Relaxed surfaces of BaYSc4Te8 (P2/m)

Miller indices refer to the conventional cell with roughly a = 7.2 Å, b = 4.2 Å, c = 15.3 Å, beta = 98.9°. A slab's termination, or an adsorbate's site, needn't be the most stable one. Unless it was free, the lattice is the bulk crystal's, which may come from another functional.

A (100) slab (2 Ba, 8 Sc, 16 Te and 2 Y atoms), relaxed in r2SCAN:
28
Lattice="4.2645 0 0 0 15.1969 0 0 0 28.6197" pbc="T T F"
Te 0 2.08 7.877
Te 2.132 8.949 8.083
Sc 2.132 3.461 9.124
Sc 0 10.495 9.23
Te 0 5.478 9.788
Te 2.132 12.485 9.764
Ba 0 15.082 10.506
Y 2.132 7.486 10.726
Te 2.132 2.337 11.738
Te 0 9.426 11.871
Sc 0 4.255 12.588
Sc 2.132 11.464 12.598
Te 2.132 6.094 13.415
Te 0 13.266 13.422
Te 0 3.027 15.197
Te 2.132 10.2 15.205
Sc 2.132 4.83 16.021
Sc 0 12.039 16.031
Te 0 6.868 16.749
Te 2.132 13.957 16.881
Y 2.132 8.808 17.894
Ba 0 1.211 18.113
Te 0 10.815 18.831
Te 2.132 3.809 18.856
Sc 0 5.799 19.39
Sc 2.132 12.832 19.495
Te 2.132 7.345 20.536
Te 0 14.214 20.742

A (100) slab with BaSc2Te6Y beyond the crystal's formula (4 Ba, 14 Sc, 30 Te and 4 Y atoms), relaxed in r2SCAN:
52
Lattice="4.2645 0 0 0 30.3938 0 0 0 28.6197" pbc="T T F"
Te 0 2.083 7.876
Te 2.132 9.114 8.08
Te 2.132 24.287 8.076
Sc 2.132 3.505 9.059
Sc 0 25.775 9.236
Sc 0 10.625 9.278
Te 0 5.556 9.687
Te 0 20.719 9.77
Te 2.132 27.757 9.834
Te 2.132 12.603 9.872
Y 2.132 22.585 10.628
Ba 0 30.323 10.589
Y 2.132 7.554 10.664
Ba 0 15.173 10.859
Te 2.132 17.597 11.526
Te 2.132 2.442 11.683
Te 0 24.675 11.837
Te 0 9.451 11.871
Sc 0 19.414 12.345
Sc 0 4.364 12.492
Sc 2.132 11.433 12.663
Sc 2.132 26.701 12.689
Te 2.132 6.176 13.364
Te 2.132 21.232 13.367
Te 0 28.465 13.498
Te 0 13.199 13.552
Te 0 3.095 15.068
Te 0 18.222 15.122
Te 2.132 10.118 15.256
Te 2.132 25.456 15.253
Sc 2.132 19.986 15.931
Sc 2.132 4.861 15.957
Sc 0 11.93 16.128
Sc 0 27.274 16.274
Te 0 6.843 16.748
Te 0 22.013 16.783
Te 2.132 13.852 16.937
Te 2.132 29.091 17.094
Ba 0 1.121 17.76
Y 2.132 8.74 17.955
Ba 0 16.365 18.031
Y 2.132 24.103 17.992
Te 2.132 3.69 18.748
Te 2.132 18.93 18.786
Te 0 25.969 18.85
Te 0 10.738 18.932
Sc 0 5.669 19.342
Sc 0 20.913 19.384
Sc 2.132 12.789 19.561
Te 2.132 7.18 20.54
Te 2.132 22.4 20.544
Te 0 14.21 20.744

A (100) slab with Sc2Te6Y2 beyond the crystal's formula (4 Ba, 18 Sc, 38 Te and 6 Y atoms), relaxed in r2SCAN:
66
Lattice="4.2645 0 0 0 30.3938 0 0 0 35.4639" pbc="T T F"
Te 2.132 9.203 7.925
Sc 0 10.732 9.098
Te 2.132 12.719 9.728
Te 0 21.034 9.761
Te 0 5.449 9.868
Y 2.132 7.535 10.449
Ba 0 15.259 10.779
Y 2.132 22.775 10.881
Te 0 25.057 11.054
Te 2.132 17.763 11.297
Te 0 9.556 11.659
Sc 0 19.499 12.252
Sc 2.132 11.527 12.533
Sc 0 4.983 12.618
Sc 2.132 26.523 12.551
Te 0 28.338 13.196
Te 2.132 6.595 13.432
Te 2.132 21.274 13.4
Te 0 13.283 13.455
Te 0 3.108 14.698
Te 0 18.202 14.988
Te 2.132 25.183 15
Te 2.132 10.166 15.084
Sc 2.132 4.867 15.836
Sc 0 27.113 15.806
Sc 0 11.965 16.034
Sc 2.132 19.914 15.951
Te 0 6.715 16.777
Te 2.132 28.929 16.755
Te 0 21.855 16.9
Te 2.132 13.798 16.991
Ba 0 1.083 17.568
Y 2.132 8.695 17.732
Y 2.132 23.892 17.732
Ba 0 16.308 17.896
Te 2.132 3.593 18.473
Te 0 25.929 18.564
Te 0 10.676 18.687
Te 2.132 18.856 18.709
Sc 0 5.426 19.43
Sc 2.132 27.87 19.513
Sc 2.132 12.524 19.628
Sc 0 20.671 19.658
Te 2.132 7.224 20.38
Te 2.132 22.602 20.464
Te 0 29.582 20.476
Te 0 14.283 20.766
Te 0 4.108 22.009
Te 2.132 10.796 22.032
Te 2.132 26.511 22.064
Te 0 19.447 22.268
Sc 0 12.408 22.846
Sc 2.132 5.864 22.931
Sc 2.132 21.261 22.913
Sc 0 28.285 23.212
Te 0 7.834 23.805
Te 2.132 30.022 24.167
Te 0 22.728 24.41
Y 2.132 25.009 24.583
Ba 0 2.132 24.685
Y 2.132 9.855 25.015
Te 0 11.942 25.596
Te 2.132 4.672 25.735
Te 0 26.751 25.703
Sc 0 6.658 26.366
Te 2.132 8.187 27.539
